Relaxed structures from a DFT study of these cases:
- aniline adsorbed on Cu2O(100) with 5.6 bridging OH per nm² (a model of copper's native oxide)
- the reaction OH* + aniline → NHPh* + H2O on Cu2O(100) with 5.6 bridging OH per nm² (a model of copper's native oxide)
- the reaction aniline → NHPh* + H* (by N-H scission) on Cu2O(100) with 5.6 bridging OH per nm² (a model of copper's native oxide)

They can include metastable forms and reference structures, such as a clean host or a free molecule. Learned potentials proposed many of the starting structures, and made any amorphous part.

A slab (C6Cu64H23NO40), relaxed in r2SCAN+rVV10 with the first 56 atoms held:
134
Lattice="11.9648 0 0 0 11.9648 0 0 0 30" pbc="T T F"
H 2.984 0.804 6.008
H 8.967 0.816 6.012
H 5.975 3.802 6.002
H 11.955 3.81 6.005
H 2.991 6.791 6.003
H 8.97 6.787 6
H -0.001 9.783 6.015
H 5.982 9.79 6.003
O 5.976 2.989 6.521
O 11.957 2.994 6.521
O 2.989 5.976 6.522
O 8.971 5.975 6.521
O 5.98 8.975 6.521
O 11.962 8.967 6.53
O 2.984 11.954 6.526
O 8.966 11.963 6.525
Cu 1.565 0.014 7.71
Cu 4.402 0.014 7.711
Cu 7.549 0.019 7.712
Cu 10.384 0.017 7.71
Cu 1.411 3.013 7.706
Cu 4.558 3.011 7.706
Cu 7.394 3.013 7.707
Cu 10.54 3.014 7.707
Cu 1.57 6.001 7.706
Cu 4.406 5.999 7.708
Cu 7.552 5.999 7.706
Cu 10.388 6.001 7.708
Cu 1.416 8.988 7.714
Cu 4.563 8.997 7.706
Cu 7.397 8.995 7.708
Cu 10.542 8.988 7.713
O 5.975 0.001 8.656
O 2.984 2.988 8.651
O 8.967 2.99 8.653
O 5.98 5.982 8.652
O 11.962 5.983 8.652
O 2.992 8.972 8.655
O 8.968 8.971 8.656
O 11.957 11.963 8.655
Cu 2.983 1.487 9.714
Cu 5.978 1.505 9.71
Cu 8.969 1.488 9.714
Cu 11.958 1.503 9.708
Cu 2.985 4.491 9.708
Cu 5.98 4.481 9.716
Cu 8.97 4.493 9.71
Cu 11.96 4.482 9.714
Cu 2.989 7.469 9.715
Cu 5.978 7.486 9.708
Cu 8.969 7.469 9.718
Cu 11.961 7.485 9.71
Cu 2.986 10.476 9.71
Cu 5.977 10.464 9.718
Cu 8.969 10.476 9.71
Cu 11.958 10.46 9.715
O 0.005 2.989 10.788
O 5.974 2.991 10.793
O 2.978 5.976 10.785
O 8.954 5.978 10.794
O 6.007 8.971 10.787
O 11.949 8.971 10.791
O 2.997 11.961 10.791
O 8.974 11.962 10.795
Cu 1.477 5.976 11.847
Cu 1.489 8.973 11.847
Cu 1.514 -0.001 11.877
Cu 4.493 0.006 11.864
Cu 7.487 0.009 11.877
Cu 1.493 2.963 11.867
Cu 4.496 2.98 11.886
Cu 7.474 2.99 11.855
Cu 10.474 2.991 11.853
Cu 4.464 5.966 11.866
Cu 7.464 5.98 11.873
Cu 10.449 5.982 11.863
Cu 4.514 8.969 11.852
Cu 7.49 8.968 11.873
Cu 10.47 8.969 11.882
Cu 10.472 11.961 11.867
O 0.01 0.003 12.933
O 5.985 0.031 12.942
O 2.99 2.937 12.936
O 8.976 2.991 12.916
O 5.96 5.969 12.932
O 11.951 5.991 12.921
O 3.003 8.975 12.889
O 8.977 8.967 12.953
Cu 2.856 4.535 13.831
Cu 2.952 7.414 13.848
Cu 3.05 1.356 13.868
Cu 9.008 1.416 13.863
Cu 6.065 1.606 13.89
Cu 11.918 1.57 13.89
Cu 6.113 4.392 13.86
Cu 11.929 4.42 13.877
Cu 8.998 4.567 13.866
Cu 8.994 7.388 13.892
Cu 6.004 7.547 13.871
Cu 0.012 7.565 13.869
Cu 0.027 10.397 13.881
Cu 6.024 10.406 13.865
Cu 3.052 10.523 13.865
Cu 8.996 10.549 13.883
O 11.776 2.999 15.042
O 2.776 5.981 14.966
O 6.021 8.979 15.042
O 8.98 0.008 15.064
O 6.198 3.011 15.112
O 8.977 5.968 15.078
O 0.004 8.979 15.065
O 3.089 11.914 15.079
H 7.098 2.972 15.466
H 6.851 8.975 15.535
H 3.941 11.892 15.534
H 9.8 0.009 15.573
H 3.506 5.858 15.608
H 9.804 5.961 15.578
H 0.827 8.963 15.57
H 0.514 3.002 15.71
H 3.891 2.447 16.201
H 5.23 4.333 16.49
H 1.87 1.195 16.858
C 3.174 2.886 16.889
N 4.518 4.9 16.941
C 2.033 2.187 17.266
C 3.421 4.163 17.4
H 4.909 5.544 17.613
C 1.12 2.753 18.153
C 2.506 4.726 18.293
H 0.23 2.209 18.444
C 1.369 4.024 18.664
H 2.683 5.724 18.68
H 0.668 4.476 19.355

A slab (C6Cu64H23NO40), relaxed in r2SCAN+rVV10 with the first 56 atoms held:
134
Lattice="11.9648 0 0 0 11.9648 0 0 0 30" pbc="T T F"
H 2.984 0.804 6.008
H 8.967 0.816 6.012
H 5.975 3.802 6.002
H 11.955 3.81 6.005
H 2.991 6.791 6.003
H 8.97 6.787 6
H -0.001 9.783 6.015
H 5.982 9.79 6.003
O 5.976 2.989 6.521
O 11.957 2.994 6.521
O 2.989 5.976 6.522
O 8.971 5.975 6.521
O 5.98 8.975 6.521
O 11.962 8.967 6.53
O 2.984 11.954 6.526
O 8.966 11.963 6.525
Cu 1.565 0.014 7.71
Cu 4.402 0.014 7.711
Cu 7.549 0.019 7.712
Cu 10.384 0.017 7.71
Cu 1.411 3.013 7.706
Cu 4.558 3.011 7.706
Cu 7.394 3.013 7.707
Cu 10.54 3.014 7.707
Cu 1.57 6.001 7.706
Cu 4.406 5.999 7.708
Cu 7.552 5.999 7.706
Cu 10.388 6.001 7.708
Cu 1.416 8.988 7.714
Cu 4.563 8.997 7.706
Cu 7.397 8.995 7.708
Cu 10.542 8.988 7.713
O 5.975 0.001 8.656
O 2.984 2.988 8.651
O 8.967 2.99 8.653
O 5.98 5.982 8.652
O 11.962 5.983 8.652
O 2.992 8.972 8.655
O 8.968 8.971 8.656
O 11.957 11.963 8.655
Cu 2.983 1.487 9.714
Cu 5.978 1.505 9.71
Cu 8.969 1.488 9.714
Cu 11.958 1.503 9.708
Cu 2.985 4.491 9.708
Cu 5.98 4.481 9.716
Cu 8.97 4.493 9.71
Cu 11.96 4.482 9.714
Cu 2.989 7.469 9.715
Cu 5.978 7.486 9.708
Cu 8.969 7.469 9.718
Cu 11.961 7.485 9.71
Cu 2.986 10.476 9.71
Cu 5.977 10.464 9.718
Cu 8.969 10.476 9.71
Cu 11.958 10.46 9.715
O 5.963 2.99 10.793
O 11.951 2.99 10.784
O 2.979 5.976 10.79
O 8.98 5.978 10.792
O 0.009 8.971 10.792
O 5.984 8.971 10.795
O 3.015 11.962 10.788
O 8.957 11.961 10.789
Cu 10.451 2.987 11.848
Cu 10.46 11.954 11.846
Cu 1.472 2.996 11.864
Cu 4.472 2.983 11.871
Cu 7.458 2.98 11.863
Cu 1.502 5.984 11.887
Cu 4.479 5.972 11.852
Cu 7.482 5.97 11.854
Cu 10.468 6.001 11.872
Cu 1.504 8.957 11.865
Cu 4.497 8.953 11.878
Cu 7.482 8.965 11.866
Cu 10.49 8.962 11.877
Cu 1.521 11.958 11.852
Cu 4.498 11.959 11.873
Cu 7.478 11.958 11.881
O 2.968 2.995 12.93
O 8.96 2.972 12.921
O -0.001 6.026 12.941
O 5.981 5.97 12.914
O 2.997 8.931 12.944
O 8.986 8.957 12.932
O 0.01 11.95 12.888
O 5.986 11.959 12.953
Cu 11.923 1.546 13.846
Cu 11.827 4.427 13.833
Cu 3.014 1.418 13.87
Cu 8.986 1.398 13.869
Cu 6.008 1.573 13.892
Cu 6.009 4.395 13.866
Cu 8.931 4.543 13.876
Cu 3.121 4.57 13.861
Cu 3.075 7.355 13.891
Cu 8.919 7.392 13.89
Cu 6.017 7.544 13.862
Cu 0.07 7.607 13.873
Cu 0.066 10.404 13.865
Cu 6.006 10.377 13.884
Cu 3.037 10.523 13.863
Cu 9.001 10.528 13.88
O 11.746 2.979 14.965
O 8.77 5.963 15.041
O 3.034 11.951 15.041
O 5.996 2.993 15.078
O 3.208 5.95 15.112
O 0.114 9.015 15.081
O 5.993 8.952 15.064
O 8.978 11.947 15.063
H 4.108 5.988 15.465
H 0.97 9.039 15.529
H 3.865 11.954 15.533
H 6.824 3.002 15.574
H 0.511 3.104 15.609
H 6.815 8.95 15.571
H 9.801 11.962 15.568
H 9.468 5.961 15.714
H 0.914 6.533 16.223
H 2.232 4.633 16.502
N 1.514 4.067 16.944
C 0.183 6.09 16.893
H 10.853 7.787 16.858
C 11.004 6.791 17.258
C 0.413 4.806 17.393
H 1.896 3.42 17.618
C 10.073 6.22 18.123
C 11.445 4.238 18.264
H 9.181 6.766 18.405
H 11.608 3.233 18.64
C 10.306 4.942 18.623
H 9.591 4.486 19.297

A slab (C6Cu64H23NO40), relaxed in r2SCAN+rVV10 with the first 56 atoms held:
134
Lattice="11.9648 0 0 0 11.9648 0 0 0 30" pbc="T T F"
H 2.984 0.804 6.008
H 8.967 0.816 6.012
H 5.975 3.802 6.002
H 11.955 3.81 6.005
H 2.991 6.791 6.003
H 8.97 6.787 6
H -0.001 9.783 6.015
H 5.982 9.79 6.003
O 5.976 2.989 6.521
O 11.957 2.994 6.521
O 2.989 5.976 6.522
O 8.971 5.975 6.521
O 5.98 8.975 6.521
O 11.962 8.967 6.53
O 2.984 11.954 6.526
O 8.966 11.963 6.525
Cu 1.565 0.014 7.71
Cu 4.402 0.014 7.711
Cu 7.549 0.019 7.712
Cu 10.384 0.017 7.71
Cu 1.411 3.013 7.706
Cu 4.558 3.011 7.706
Cu 7.394 3.013 7.707
Cu 10.54 3.014 7.707
Cu 1.57 6.001 7.706
Cu 4.406 5.999 7.708
Cu 7.552 5.999 7.706
Cu 10.388 6.001 7.708
Cu 1.416 8.988 7.714
Cu 4.563 8.997 7.706
Cu 7.397 8.995 7.708
Cu 10.542 8.988 7.713
O 5.975 0.001 8.656
O 2.984 2.988 8.651
O 8.967 2.99 8.653
O 5.98 5.982 8.652
O 11.962 5.983 8.652
O 2.992 8.972 8.655
O 8.968 8.971 8.656
O 11.957 11.963 8.655
Cu 2.983 1.487 9.714
Cu 5.978 1.505 9.71
Cu 8.969 1.488 9.714
Cu 11.958 1.503 9.708
Cu 2.985 4.491 9.708
Cu 5.98 4.481 9.716
Cu 8.97 4.493 9.71
Cu 11.96 4.482 9.714
Cu 2.989 7.469 9.715
Cu 5.978 7.486 9.708
Cu 8.969 7.469 9.718
Cu 11.961 7.485 9.71
Cu 2.986 10.476 9.71
Cu 5.977 10.464 9.718
Cu 8.969 10.476 9.71
Cu 11.958 10.46 9.715
O 0.031 2.991 10.786
O 5.973 2.99 10.79
O 3.005 5.975 10.788
O 8.98 5.978 10.791
O 0.007 8.97 10.794
O 5.97 8.972 10.791
O 2.971 11.961 10.79
O 8.933 11.962 10.793
Cu 7.487 2.988 11.832
Cu 10.488 2.986 11.835
Cu 10.485 5.998 11.85
Cu 1.465 11.955 11.844
Cu 4.442 0.002 11.888
Cu 1.515 2.999 11.876
Cu 4.501 2.976 11.89
Cu 1.532 5.976 11.882
Cu 4.493 5.978 11.864
Cu 7.491 5.995 11.868
Cu 1.5 8.931 11.872
Cu 4.492 8.941 11.881
Cu 7.466 8.982 11.862
Cu 10.477 8.98 11.866
Cu 7.441 11.958 11.877
Cu 10.436 11.96 11.853
O 5.939 0.006 12.948
O 8.988 2.988 12.894
O 0.02 6.013 12.919
O 5.99 6.011 12.931
O 2.997 8.867 12.946
O 8.969 8.986 12.92
O 11.937 11.955 12.914
O 3.008 2.992 12.956
Cu 9.008 1.41 13.845
Cu 11.856 4.429 13.835
Cu 9.023 4.576 13.829
Cu 2.8 1.404 13.859
Cu 6.155 1.584 13.861
Cu 11.913 1.569 13.863
Cu 6.151 4.433 13.854
Cu 3.133 4.571 13.881
Cu 3.068 7.314 13.926
Cu 9.004 7.413 13.864
Cu 0.004 7.567 13.891
Cu 6.034 7.579 13.885
Cu 5.999 10.402 13.896
Cu 11.943 10.38 13.865
Cu 2.853 10.45 13.858
Cu 8.997 10.557 13.874
O 2.569 11.897 14.948
O 6.312 3.014 15.029
O 11.746 3.009 14.996
O 9.007 5.984 15.038
O 8.99 0.01 15.062
O 6.016 8.985 15.084
O 11.92 8.978 15.082
O 3.2 5.923 15.164
H 7.205 3.026 15.399
H 4.1 5.976 15.516
H 9.838 5.981 15.529
H 9.82 0.014 15.556
H 0.523 3.12 15.633
H 0.775 9.008 15.591
H 6.846 8.996 15.577
H 3.157 11.94 15.716
H 4.257 3.217 16.24
H 2.249 4.498 16.546
H 5.524 1.203 16.793
C 3.793 2.45 16.851
N 1.723 3.72 16.935
C 4.512 1.304 17.168
C 2.487 2.61 17.318
H 1.062 4.031 17.633
C 3.941 0.3 17.945
C 1.915 1.605 18.104
H 4.505 11.372 18.188
C 2.639 0.464 18.413
H 0.895 1.717 18.454
H 2.18 11.657 19.02

A slab (C6Cu64H23NO40), relaxed in r2SCAN+rVV10 with the first 56 atoms held:
134
Lattice="11.9648 0 0 0 11.9648 0 0 0 30" pbc="T T F"
H 2.984 0.804 6.008
H 8.967 0.816 6.012
H 5.975 3.802 6.002
H 11.955 3.81 6.005
H 2.991 6.791 6.003
H 8.97 6.787 6
H -0.001 9.783 6.015
H 5.982 9.79 6.003
O 5.976 2.989 6.521
O 11.957 2.994 6.521
O 2.989 5.976 6.522
O 8.971 5.975 6.521
O 5.98 8.975 6.521
O 11.962 8.967 6.53
O 2.984 11.954 6.526
O 8.966 11.963 6.525
Cu 1.565 0.014 7.71
Cu 4.402 0.014 7.711
Cu 7.549 0.019 7.712
Cu 10.384 0.017 7.71
Cu 1.411 3.013 7.706
Cu 4.558 3.011 7.706
Cu 7.394 3.013 7.707
Cu 10.54 3.014 7.707
Cu 1.57 6.001 7.706
Cu 4.406 5.999 7.708
Cu 7.552 5.999 7.706
Cu 10.388 6.001 7.708
Cu 1.416 8.988 7.714
Cu 4.563 8.997 7.706
Cu 7.397 8.995 7.708
Cu 10.542 8.988 7.713
O 5.975 0.001 8.656
O 2.984 2.988 8.651
O 8.967 2.99 8.653
O 5.98 5.982 8.652
O 11.962 5.983 8.652
O 2.992 8.972 8.655
O 8.968 8.971 8.656
O 11.957 11.963 8.655
Cu 2.983 1.487 9.714
Cu 5.978 1.505 9.71
Cu 8.969 1.488 9.714
Cu 11.958 1.503 9.708
Cu 2.985 4.491 9.708
Cu 5.98 4.481 9.716
Cu 8.97 4.493 9.71
Cu 11.96 4.482 9.714
Cu 2.989 7.469 9.715
Cu 5.978 7.486 9.708
Cu 8.969 7.469 9.718
Cu 11.961 7.485 9.71
Cu 2.986 10.476 9.71
Cu 5.977 10.464 9.718
Cu 8.969 10.476 9.71
Cu 11.958 10.46 9.715
O 3 -0.001 10.79
O 0.032 2.988 10.786
O 5.973 2.99 10.79
O 2.974 5.978 10.787
O 8.936 5.978 10.795
O 0.004 8.97 10.794
O 5.971 8.969 10.791
O 8.979 11.961 10.789
Cu 7.489 2.983 11.83
Cu 10.49 2.985 11.836
Cu 1.468 5.981 11.842
Cu 1.517 2.974 11.875
Cu 4.503 2.998 11.891
Cu 4.445 5.969 11.888
Cu 7.443 5.977 11.876
Cu 10.44 5.975 11.855
Cu 7.464 8.95 11.863
Cu 1.498 9.005 11.87
Cu 4.49 8.994 11.879
Cu 10.475 8.954 11.867
Cu 7.489 11.937 11.864
Cu 10.481 11.937 11.852
Cu 1.528 11.959 11.886
Cu 4.49 11.957 11.864
O 8.989 2.977 12.893
O 5.942 5.962 12.948
O 11.942 5.981 12.914
O 8.967 8.944 12.923
O 2.995 9.069 12.944
O 0.016 11.923 12.922
O 5.988 11.919 12.927
O 3.009 2.981 12.956
Cu 9.023 1.391 13.829
Cu 6.153 1.532 13.849
Cu 11.856 1.543 13.839
Cu 9.014 4.556 13.844
Cu 3.129 1.402 13.881
Cu 6.157 4.384 13.86
Cu 11.916 4.402 13.864
Cu 2.811 4.569 13.862
Cu 8.999 7.376 13.877
Cu 2.863 7.486 13.858
Cu 5.983 7.529 13.899
Cu 11.953 7.554 13.868
Cu 0.01 10.368 13.893
Cu 6.023 10.354 13.885
Cu 8.995 10.519 13.863
Cu 3.058 10.623 13.925
O 6.317 2.95 15.024
O 11.754 2.964 14.999
O 2.584 6.04 14.951
O 8.992 11.947 15.037
O 8.993 5.956 15.062
O 5.992 8.948 15.085
O 11.93 8.957 15.083
O 3.188 0.049 15.162
H 7.211 2.937 15.393
H 9.817 11.943 15.539
H 4.086 11.958 15.521
H 0.535 2.861 15.634
H 9.823 5.953 15.557
H 0.786 8.93 15.591
H 6.816 8.936 15.588
H 3.178 5.999 15.715
H 4.285 2.787 16.238
H 2.271 1.518 16.551
C 3.826 3.558 16.848
H 5.563 4.797 16.783
N 1.748 2.3 16.936
C 4.552 4.701 17.161
C 2.519 3.407 17.316
H 1.092 1.993 17.64
C 3.987 5.711 17.936
C 1.955 4.417 18.101
H 4.556 6.601 18.174
C 2.686 5.554 18.408
H 0.934 4.313 18.453
H 2.231 6.329 19.013

A slab (C6Cu64H23NO40), relaxed in r2SCAN+rVV10 with the first 56 atoms held:
134
Lattice="11.9648 0 0 0 11.9648 0 0 0 30" pbc="T T F"
H 2.984 0.804 6.008
H 8.967 0.816 6.012
H 5.975 3.802 6.002
H 11.955 3.81 6.005
H 2.991 6.791 6.003
H 8.97 6.787 6
H -0.001 9.783 6.015
H 5.982 9.79 6.003
O 5.976 2.989 6.521
O 11.957 2.994 6.521
O 2.989 5.976 6.522
O 8.971 5.975 6.521
O 5.98 8.975 6.521
O 11.962 8.967 6.53
O 2.984 11.954 6.526
O 8.966 11.963 6.525
Cu 1.565 0.014 7.71
Cu 4.402 0.014 7.711
Cu 7.549 0.019 7.712
Cu 10.384 0.017 7.71
Cu 1.411 3.013 7.706
Cu 4.558 3.011 7.706
Cu 7.394 3.013 7.707
Cu 10.54 3.014 7.707
Cu 1.57 6.001 7.706
Cu 4.406 5.999 7.708
Cu 7.552 5.999 7.706
Cu 10.388 6.001 7.708
Cu 1.416 8.988 7.714
Cu 4.563 8.997 7.706
Cu 7.397 8.995 7.708
Cu 10.542 8.988 7.713
O 5.975 0.001 8.656
O 2.984 2.988 8.651
O 8.967 2.99 8.653
O 5.98 5.982 8.652
O 11.962 5.983 8.652
O 2.992 8.972 8.655
O 8.968 8.971 8.656
O 11.957 11.963 8.655
Cu 2.983 1.487 9.714
Cu 5.978 1.505 9.71
Cu 8.969 1.488 9.714
Cu 11.958 1.503 9.708
Cu 2.985 4.491 9.708
Cu 5.98 4.481 9.716
Cu 8.97 4.493 9.71
Cu 11.96 4.482 9.714
Cu 2.989 7.469 9.715
Cu 5.978 7.486 9.708
Cu 8.969 7.469 9.718
Cu 11.961 7.485 9.71
Cu 2.986 10.476 9.71
Cu 5.977 10.464 9.718
Cu 8.969 10.476 9.71
Cu 11.958 10.46 9.715
O 0.014 2.989 10.789
O 5.988 2.991 10.792
O 2.983 5.976 10.786
O 8.904 5.978 10.791
O 5.991 8.97 10.789
O 11.948 8.972 10.791
O 2.982 11.961 10.793
O 9.011 11.962 10.793
Cu 1.455 5.982 11.807
Cu 10.411 5.987 11.839
Cu 4.49 11.954 11.847
Cu 1.514 0.008 11.903
Cu 10.495 0.01 11.885
Cu 1.506 2.952 11.867
Cu 4.511 2.969 11.882
Cu 7.485 2.987 11.858
Cu 10.486 2.996 11.86
Cu 4.448 5.961 11.894
Cu 7.426 5.972 11.889
Cu 1.483 8.996 11.853
Cu 4.502 8.975 11.86
Cu 7.476 8.966 11.871
Cu 10.463 8.971 11.874
Cu 7.512 11.953 11.855
O 3.01 2.915 12.934
O 8.985 2.989 12.92
O 11.924 6.005 12.871
O 2.994 9.008 12.903
O 8.968 8.97 12.944
O 6.001 11.95 12.9
O 0.019 0.034 12.973
O 5.935 5.954 12.972
Cu 11.91 4.442 13.842
Cu 2.797 4.504 13.821
Cu 2.819 7.435 13.822
Cu 11.93 7.568 13.844
Cu 3.107 1.346 13.883
Cu 9.003 1.415 13.866
Cu 6.092 1.553 13.852
Cu 11.958 1.607 13.92
Cu 6.073 4.377 13.898
Cu 8.991 4.565 13.869
Cu 8.981 7.393 13.886
Cu 5.979 7.539 13.896
Cu 0.002 10.412 13.895
Cu 6.017 10.382 13.857
Cu 8.989 10.547 13.88
Cu 3.047 10.552 13.887
O 2.486 5.974 14.873
O 8.96 0.005 15.061
O 6.161 2.947 15.084
O 11.84 3.05 15.06
O 8.956 5.972 15.07
O 5.965 8.977 15.056
O 11.895 8.974 15.052
O 3.166 11.927 15.126
H 7.029 2.941 15.509
H 4.053 11.853 15.505
H 9.767 0.003 15.591
H 9.772 5.971 15.586
H 0.728 8.942 15.595
H 6.77 8.971 15.588
H 0.629 3.144 15.66
H 2.974 5.931 15.71
H 4.655 2.574 16.309
H 3.203 1.725 16.571
N 3.816 2.469 16.872
H 5.017 4.806 17.139
C 3.221 3.628 17.303
C 3.969 4.814 17.421
H 1.292 2.735 17.649
C 1.87 3.655 17.685
C 3.378 5.973 17.906
H 3.979 6.872 17.995
C 1.289 4.825 18.152
C 2.032 5.995 18.266
H 0.243 4.818 18.435
H 1.577 6.905 18.637

A slab (C6Cu64H23NO40), relaxed in r2SCAN+rVV10 with the first 56 atoms held:
134
Lattice="11.9648 0 0 0 11.9648 0 0 0 30" pbc="T T F"
H 2.984 0.804 6.008
H 8.967 0.816 6.012
H 5.975 3.802 6.002
H 11.955 3.81 6.005
H 2.991 6.791 6.003
H 8.97 6.787 6
H -0.001 9.783 6.015
H 5.982 9.79 6.003
O 5.976 2.989 6.521
O 11.957 2.994 6.521
O 2.989 5.976 6.522
O 8.971 5.975 6.521
O 5.98 8.975 6.521
O 11.962 8.967 6.53
O 2.984 11.954 6.526
O 8.966 11.963 6.525
Cu 1.565 0.014 7.71
Cu 4.402 0.014 7.711
Cu 7.549 0.019 7.712
Cu 10.384 0.017 7.71
Cu 1.411 3.013 7.706
Cu 4.558 3.011 7.706
Cu 7.394 3.013 7.707
Cu 10.54 3.014 7.707
Cu 1.57 6.001 7.706
Cu 4.406 5.999 7.708
Cu 7.552 5.999 7.706
Cu 10.388 6.001 7.708
Cu 1.416 8.988 7.714
Cu 4.563 8.997 7.706
Cu 7.397 8.995 7.708
Cu 10.542 8.988 7.713
O 5.975 0.001 8.656
O 2.984 2.988 8.651
O 8.967 2.99 8.653
O 5.98 5.982 8.652
O 11.962 5.983 8.652
O 2.992 8.972 8.655
O 8.968 8.971 8.656
O 11.957 11.963 8.655
Cu 2.983 1.487 9.714
Cu 5.978 1.505 9.71
Cu 8.969 1.488 9.714
Cu 11.958 1.503 9.708
Cu 2.985 4.491 9.708
Cu 5.98 4.481 9.716
Cu 8.97 4.493 9.71
Cu 11.96 4.482 9.714
Cu 2.989 7.469 9.715
Cu 5.978 7.486 9.708
Cu 8.969 7.469 9.718
Cu 11.961 7.485 9.71
Cu 2.986 10.476 9.71
Cu 5.977 10.464 9.718
Cu 8.969 10.476 9.71
Cu 11.958 10.46 9.715
O 6.005 2.99 10.792
O 11.949 2.99 10.79
O 3.021 5.977 10.786
O 8.991 5.977 10.795
O 5.935 8.97 10.791
O 11.938 8.972 10.792
O 3.012 11.96 10.789
O 8.948 11.963 10.788
Cu 1.516 0.023 11.85
Cu 10.451 0.034 11.844
Cu 1.493 2.982 11.846
Cu 10.505 5.962 11.846
Cu 10.418 8.959 11.833
Cu 4.513 2.978 11.861
Cu 7.487 3.005 11.881
Cu 10.475 3 11.894
Cu 1.533 5.968 11.857
Cu 4.503 5.973 11.872
Cu 7.51 5.976 11.885
Cu 7.429 8.948 11.859
Cu 1.457 8.966 11.88
Cu 4.454 8.961 11.884
Cu 4.495 11.952 11.874
Cu 7.47 11.952 11.879
O 0.003 0.089 12.882
O 3.003 2.967 12.904
O 0.042 5.949 12.916
O 6.001 5.971 12.937
O 8.927 8.935 12.915
O 8.973 3.01 12.963
O 2.954 8.948 12.951
O 5.982 11.951 12.956
Cu 0.09 4.354 13.846
Cu 11.87 7.568 13.791
Cu 8.948 10.523 13.847
Cu 11.835 10.484 13.809
Cu 3.036 1.4 13.864
Cu 8.976 1.423 13.886
Cu 0.052 1.616 13.893
Cu 5.998 1.57 13.885
Cu 5.995 4.404 13.887
Cu 2.994 4.54 13.853
Cu 9.158 4.569 13.914
Cu 2.968 7.362 13.879
Cu 9.107 7.377 13.884
Cu 5.995 7.535 13.892
Cu 5.992 10.367 13.887
Cu 3.003 10.525 13.888
O 11.575 9.029 14.882
O 8.92 11.945 15.036
O 0.151 2.994 15.126
O 5.973 2.989 15.073
O 2.944 5.936 15.082
O 9.311 5.983 15.087
O 5.968 8.95 15.079
O 3.015 11.955 15.061
H 10.228 6.019 15.415
H 1.04 2.945 15.505
H 6.79 2.989 15.587
H 3.771 5.932 15.581
H 6.789 8.952 15.587
H 3.843 11.949 15.558
H 9.72 11.916 15.576
H 0.162 9.012 15.679
H 1.088 5.702 16.106
N 0.164 5.887 16.488
H 2.049 7.733 16.71
H 11.701 5.052 16.864
C 0.106 7.022 17.299
C 1.155 7.951 17.286
C 1.043 9.145 17.992
H 1.859 9.857 17.957
H 10.102 6.598 18.051
C 10.927 7.303 18.051
C 11.864 9.425 18.732
C 10.833 8.49 18.761
H 9.936 8.694 19.334
H 11.778 10.354 19.28

A slab (C6Cu64H21NO39), relaxed in r2SCAN+rVV10 with the first 56 atoms held:
131
Lattice="11.9648 0 0 0 11.9648 0 0 0 30" pbc="T T F"
H 2.984 0.804 6.008
H 8.967 0.816 6.012
H 5.975 3.802 6.002
H 11.955 3.81 6.005
H 2.991 6.791 6.003
H 8.97 6.787 6
H 5.982 9.79 6.003
H 11.963 9.783 6.015
O 5.976 2.989 6.521
O 11.957 2.994 6.521
O 2.989 5.976 6.522
O 8.971 5.975 6.521
O 5.98 8.975 6.521
O 11.962 8.967 6.53
O 2.984 11.954 6.526
O 8.966 11.963 6.525
Cu 1.565 0.014 7.71
Cu 4.402 0.014 7.711
Cu 7.549 0.019 7.712
Cu 10.384 0.017 7.71
Cu 1.411 3.013 7.706
Cu 4.558 3.011 7.706
Cu 7.394 3.013 7.707
Cu 10.54 3.014 7.707
Cu 1.57 6.001 7.707
Cu 4.406 5.999 7.709
Cu 7.552 5.999 7.706
Cu 10.388 6.001 7.708
Cu 1.416 8.988 7.714
Cu 4.563 8.997 7.707
Cu 7.397 8.995 7.708
Cu 10.542 8.988 7.713
O 5.975 0.001 8.656
O 2.984 2.989 8.651
O 8.967 2.991 8.653
O 5.98 5.982 8.652
O 11.962 5.983 8.652
O 2.992 8.972 8.655
O 8.968 8.971 8.656
O 11.957 11.963 8.655
Cu 2.983 1.487 9.713
Cu 5.978 1.505 9.71
Cu 8.969 1.488 9.714
Cu 11.959 1.503 9.708
Cu 2.985 4.491 9.708
Cu 5.98 4.481 9.716
Cu 8.97 4.493 9.71
Cu 11.96 4.482 9.714
Cu 2.989 7.469 9.715
Cu 5.978 7.486 9.708
Cu 8.969 7.469 9.718
Cu 11.961 7.485 9.71
Cu 2.986 10.476 9.71
Cu 5.977 10.463 9.717
Cu 8.969 10.476 9.71
Cu 11.958 10.46 9.715
O 0.015 2.992 10.785
O 5.967 2.991 10.79
O 2.946 5.976 10.794
O 9.003 5.977 10.793
O 0.014 8.97 10.793
O 6.009 8.97 10.789
O 2.996 11.962 10.789
O 8.931 11.962 10.787
Cu 1.495 0.005 11.849
Cu 7.469 2.974 11.848
Cu 4.458 5.978 11.843
Cu 10.431 11.959 11.846
Cu 1.499 2.993 11.869
Cu 4.483 2.987 11.874
Cu 10.487 2.98 11.852
Cu 1.475 6.013 11.906
Cu 7.497 5.971 11.851
Cu 10.48 6.009 11.896
Cu 1.518 8.971 11.855
Cu 4.52 8.962 11.863
Cu 7.506 8.963 11.86
Cu 10.504 8.977 11.892
Cu 4.479 11.956 11.874
Cu 7.45 11.955 11.876
O 11.943 0.006 12.882
O 2.989 2.979 12.944
O 8.981 2.954 12.896
O 5.977 5.975 12.884
O 8.996 8.946 12.941
O 3.02 8.961 12.921
O 11.955 6.063 12.998
O 5.964 11.959 12.957
Cu 0.014 1.572 13.841
Cu 8.959 4.519 13.847
Cu 8.961 7.327 13.826
Cu 0.135 10.342 13.75
Cu 3.042 10.55 13.85
Cu 3.004 1.402 13.886
Cu 8.952 1.405 13.878
Cu 5.991 1.579 13.883
Cu 5.999 4.413 13.851
Cu 0.027 4.451 13.88
Cu 3.036 4.557 13.881
Cu 3.071 7.39 13.87
Cu 6.045 7.535 13.855
Cu 6.033 10.372 13.88
Cu 8.93 10.526 13.879
Cu 0.071 7.601 14.017
O 0.007 2.996 15.021
O 8.939 5.922 15.048
O 8.811 11.955 15.042
O 5.969 3.01 15.056
O 3.05 5.978 15.061
O 6.066 8.942 15.055
O 2.998 11.945 15.073
N 0.309 9.059 15.153
H 1.282 9.151 15.442
H 0.817 2.988 15.546
H 9.77 5.885 15.54
H 6.91 8.957 15.527
H 6.782 3.01 15.577
H 3.866 5.967 15.576
H 3.822 11.956 15.577
H 9.514 11.921 15.706
H 9.91 8.085 15.944
C 11.428 9.58 16.17
C 10.197 8.992 16.466
H 0.79 11.209 16.635
C 11.804 10.736 16.871
C 9.353 9.551 17.419
H 8.405 9.072 17.638
C 10.958 11.288 17.823
C 9.721 10.706 18.097
H 11.262 0.223 18.346
H 9.061 11.145 18.834
